Relaxed surfaces of PdCuTe2 (P-3m1)

Miller indices refer to the conventional cell with roughly a = 4.1 Å, c = 5.4 Å. A slab's termination, or an adsorbate's site, needn't be the most stable one. Unless it was free, the lattice is the bulk crystal's, which may come from another functional.

A (0001) slab (3 Cu, 3 Pd and 6 Te atoms), relaxed in PBEsol with the first 4 atoms held:
12
Lattice="4.2078 0 0 -2.1039 3.644 0 0 0 28.9188" pbc="T T F"
Cu 0 0 12.455
Te 2.104 1.215 13.763
Pd 0 0 15.113
Te 0 2.429 16.463
Te -2.093 3.638 7.323
Cu 0.009 2.424 8.322
Pd -2.1 3.642 9.889
Te 0.002 2.428 11.022
Cu 0 0 17.742
Te 2.104 1.215 19.094
Pd 0 0 20.401
Te 0 2.429 21.647

A (01-11) slab (10 Cu, 10 Pd and 20 Te atoms), relaxed in PBEsol:
40
Lattice="6.7793 0 0 2.6117 8 0 0 0 29.3078" pbc="T T F"
Te 5.778 2.392 8.232
Te 7.051 6.461 8.194
Te 3.4 5.363 8.258
Te 2.167 1.518 8.709
Pd 9.348 7.903 8.735
Pd 7.926 4.011 8.852
Cu 5.433 4.502 9.697
Cu 4.916 6.991 9.714
Cu 4.474 0.587 9.846
Pd 2.583 1.313 11.514
Te 1.613 3.939 11.482
Te 2.794 7.871 11.491
Te 4.902 2.788 11.792
Pd 4.005 5.343 11.752
Te 6.295 6.773 12.014
Cu 7.263 2.049 13.013
Cu 8.69 6.043 13.237
Te 2.842 1.255 14.369
Pd 5.18 2.704 14.535
Te 4.187 5.294 14.54
Te 7.566 4.149 14.768
Pd 6.572 6.739 14.773
Te 6.299 0.187 14.939
Cu 3.062 3.399 16.071
Cu 4.49 7.394 16.295
Te 5.458 2.669 17.294
Te 6.851 6.654 17.516
Pd 7.747 4.099 17.555
Pd 6.558 0.13 17.794
Te 2.179 1.571 17.817
Te 3.36 5.504 17.825
Cu 4.666 0.856 19.462
Cu 6.836 2.451 19.593
Cu 6.319 4.941 19.611
Pd 3.826 5.432 20.456
Pd 2.404 1.539 20.573
Te 2.807 7.924 20.599
Te 1.573 4.079 21.049
Te 4.701 2.981 21.113
Te 5.975 7.05 21.076

A (01-12) slab (7 Cu, 7 Pd and 14 Te atoms), relaxed in PBEsol:
28
Lattice="4.2078 0 0 0 9.0205 0 0 0 27.9138" pbc="T T F"
Te 2.112 7.799 6.763
Te 2.112 1.889 7.321
Pd 0.008 0.256 7.513
Cu 2.112 6.464 8.845
Te 0.008 4.879 9.235
Cu 0.008 7.612 9.626
Pd 2.112 3.022 9.723
Te 0.008 1.225 10.087
Te 2.112 7.693 11.339
Cu 2.112 1.416 11.832
Pd 0.008 5.897 11.781
Te 2.112 4.164 12.203
Te 0.008 1.601 13.587
Cu 0.008 4.349 13.95
Pd 2.112 8.859 13.95
Te 0.008 7.096 14.313
Te 2.112 4.534 15.697
Pd 0.008 2.8 16.119
Cu 2.112 7.282 16.068
Te 2.112 1.005 16.562
Te 0.008 7.473 17.813
Pd 2.112 5.675 18.177
Cu 0.008 1.085 18.274
Te 0.008 3.819 18.665
Cu 2.112 2.233 19.055
Pd 0.008 8.441 20.387
Te 2.112 6.808 20.579
Te 2.112 0.898 21.137

A (02-21) slab (14 Cu, 14 Pd and 28 Te atoms), relaxed in PBEsol with the first 18 atoms held:
56
Lattice="8.4155 0 0 -2.1039 11.2381 0 0 0 26.345" pbc="T T F"
Pd 2.104 1.182 11.449
Pd 6.312 1.182 11.449
Te 0 2.853 12.16
Te 4.208 2.853 12.16
Cu 0 9.906 12.311
Cu 4.208 9.906 12.311
Te 2.104 5.72 12.461
Te 6.312 5.72 12.461
Pd 0 7.391 13.172
Pd 4.208 7.391 13.172
Te 2.104 9.062 13.884
Te 6.312 9.062 13.884
Cu 0 4.877 14.034
Cu 4.208 4.877 14.034
Te 2.104 0.692 14.185
Te 6.312 0.692 14.185
Pd 0 2.363 14.896
Pd 4.208 2.363 14.896
Te 4.242 9.674 7.434
Te -0.034 9.649 7.472
Te 6.218 1.681 7.996
Pd 8.4 0.047 8.195
Pd 2.143 11.174 8.219
Te 2.172 1.592 8.579
Te -0.084 4.71 8.737
Te 4.055 4.614 8.807
Cu 6.265 8.766 9.014
Cu 1.988 8.74 9.056
Cu -0.292 2.278 9.647
Pd 6.233 6.067 9.738
Pd 2.013 6.153 9.733
Cu 5.911 3.398 10.073
Cu 1.989 3.61 10.35
Te -0.091 7.713 10.407
Te 4.159 7.711 10.368
Te 2.115 10.719 10.885
Te 6.284 10.683 10.889
Te 2.092 4.064 15.46
Te 6.339 4.1 15.456
Te 4.299 7.07 15.938
Te 0.048 7.072 15.977
Cu 2.219 11.173 15.995
Cu 0.4 0.147 16.272
Pd 2.195 8.63 16.612
Pd 6.39 8.716 16.607
Cu 6.604 1.267 16.698
Cu 2.22 6.043 17.289
Cu 6.359 6.017 17.331
Te 0.153 10.169 17.538
Te 4.291 10.073 17.608
Te 4.14 1.953 17.766
Pd 2.065 3.608 18.126
Pd 6.327 3.497 18.15
Te 0.094 1.864 18.349
Te -0.035 5.109 18.911
Te 4.242 5.134 18.873
